Relaxed point defects in Pb2BI7 (P1)

Each is one defect in a periodic cell, named by the atoms that it adds and removes. Nearby atoms may have rearranged, and its site needn't be the most stable one. Unless it was free, the lattice is the bulk crystal's, which may come from another functional.

One interstitial H atom (B5HI35Pb10, charge +1), loosely relaxed in r2SCAN+rVV10:
51
Lattice="9.0609 -7.8797 0.3586 5.5776 0.0855 -12.9632 13.5632 7.8343 0.3945" pbc="T T T"
Pb 9.732 -0.007 -12.811
Pb 14.278 -0.011 -12.609
Pb 18.817 -0.029 -12.481
Pb 23.328 0.153 -12.32
Pb 27.846 0.007 -12.204
I 9.768 2.747 -11.038
I 7.4 -1.21 -10.921
I 14.204 2.719 -10.872
I 14.24 -5.151 -10.794
I 11.926 -1.315 -10.812
I 16.399 6.534 -10.797
I 16.476 -1.371 -10.678
I 18.669 2.712 -10.67
I 21.045 -1.376 -10.606
I 23.268 2.608 -10.52
I 7.571 1.763 -7.791
I 12.101 -6.874 -7.673
I 11.992 1.09 -7.649
I 16.509 0.942 -7.537
I 7.844 -3.343 -7.388
I 21.031 0.873 -7.422
I 12.471 -3.265 -7.02
I 16.842 4.553 -6.953
I 12.282 4.704 -6.966
B 12.7 -5.279 -6.406
B 12.655 2.691 -6.419
B 21.701 2.524 -6.265
B 17.164 2.559 -6.322
B 8.075 3.112 -6.259
I 16.713 -2.716 -5.942
I 9.115 -5.642 -4.81
I 9.168 2.284 -4.577
I 13.684 2.267 -4.615
I 13.562 -5.727 -4.518
I 18.165 2.152 -4.497
H 8.962 3.825 -3.22
I 4.217 -2.663 -1.775
I 8.754 -2.659 -1.652
I 17.862 -2.707 -1.701
I 6.508 1.14 -1.699
I 11.027 -6.691 -1.486
I 13.293 -2.628 -1.53
I 11.036 1.15 -1.52
I 13.311 5.2 -1.547
I 15.526 1.261 -1.358
I 20.092 1.2 -1.252
Pb 6.47 -3.955 0.173
Pb 10.961 -3.998 0.29
Pb 11.012 3.827 0.296
Pb 15.451 -4.053 0.428
Pb 15.445 3.927 0.464

One interstitial H atom (B5HI35Pb10, charge -1), relaxed in r2SCAN+rVV10:
51
Lattice="9.0609 -7.8797 0.3586 5.5776 0.0855 -12.9632 13.5632 7.8343 0.3945" pbc="T T T"
Pb 9.663 0.013 -12.758
Pb 11.954 -4.274 -12.553
Pb 14.196 -0.075 -12.646
Pb 18.889 0.051 -12.49
Pb 23.65 0.293 -12.147
Pb 27.423 0.265 -12.044
H 25.49 1.347 -11.557
I 7.235 -1.164 -10.996
I 9.711 2.746 -10.945
I 11.872 -1.362 -10.833
I 14.172 2.627 -10.816
I 16.495 -1.265 -10.7
I 18.678 2.699 -10.668
I 14.441 -4.956 -10.58
I 16.388 6.293 -10.59
I 21.044 -1.252 -10.515
I 22.922 2.913 -10.365
I 7.496 1.031 -7.803
I 12.036 -6.832 -7.699
I 11.994 1.012 -7.66
I 16.469 1.014 -7.567
I 21.007 1.007 -7.319
I 7.759 -3.2 -7.162
I 12.286 4.626 -7.079
I 12.301 -3.23 -7.022
I 16.766 4.647 -6.97
I 16.825 -3.232 -6.854
B 8.105 2.654 -6.578
B 12.626 -5.237 -6.423
B 12.621 2.633 -6.438
B 17.087 2.645 -6.356
B 21.695 2.641 -6.149
I 9.216 -5.567 -4.765
I 9.085 2.274 -4.738
I 13.568 -5.651 -4.569
I 13.611 2.261 -4.6
I 18.075 2.252 -4.53
I 4.254 -2.683 -1.673
I 6.44 1.229 -1.647
I 20.05 1.197 -1.603
I 8.664 -2.777 -1.538
I 13.364 -2.613 -1.507
I 10.996 1.112 -1.534
I 13.103 5.365 -1.486
I 10.903 -6.66 -1.381
I 15.617 1.279 -1.296
I 17.81 -2.538 -1.223
Pb 10.886 3.82 0.248
Pb 11.014 -3.955 0.329
Pb 15.33 4.01 0.404
Pb 15.526 -3.923 0.542

One interstitial H atom (B5HI35Pb10, atomic moments summing to 0.4 μB), relaxed in r2SCAN+rVV10:
51
Lattice="9.0609 -7.8797 0.3586 5.5776 0.0855 -12.9632 13.5632 7.8343 0.3945" pbc="T T T"
Pb 14.238 0.045 -12.646
Pb 21.127 3.97 -12.458
Pb 18.742 0.071 -12.442
Pb 23.235 -0.306 -12.164
Pb 27.842 0.003 -12.19
I 9.836 2.841 -11.094
I 7.461 -1.208 -10.973
I 11.917 -1.308 -10.888
I 14.194 -5.102 -10.824
I 14.204 2.775 -10.827
I 16.398 -1.317 -10.656
I 18.631 2.824 -10.692
I 16.521 6.56 -10.596
I 23.283 2.835 -10.449
I 20.796 -1.291 -10.333
I 7.355 1.442 -8.074
I 12.146 1.076 -7.762
I 11.976 -6.769 -7.596
I 16.576 0.953 -7.517
I 21.033 1.057 -7.363
I 7.801 -3.178 -7.156
I 12.53 -3.178 -7.014
I 12.314 4.648 -6.894
I 16.845 4.563 -6.848
B 8.108 2.708 -6.564
B 12.699 -5.191 -6.374
B 12.705 2.62 -6.411
I 16.966 -3.07 -6.3
B 17.173 2.556 -6.255
B 21.665 2.66 -6.12
I 9.133 1.772 -4.934
I 9.051 -5.578 -4.663
I 13.661 2.117 -4.587
I 13.621 -5.639 -4.516
I 18.125 2.132 -4.41
H 9.062 3.719 -3.628
I 17.953 -2.944 -2.095
I 4.197 -2.591 -1.801
I 8.761 -2.575 -1.635
I 6.525 1.355 -1.641
I 11.005 -6.624 -1.462
I 13.321 -2.553 -1.457
I 11.02 1.284 -1.488
I 13.313 5.212 -1.508
I 15.592 1.147 -1.21
I 19.912 1.03 -1.115
Pb 4.2 0.005 0.133
Pb 6.363 -4.039 0.155
Pb 10.963 -3.918 0.301
Pb 10.927 4.007 0.3
Pb 15.647 -3.747 0.492
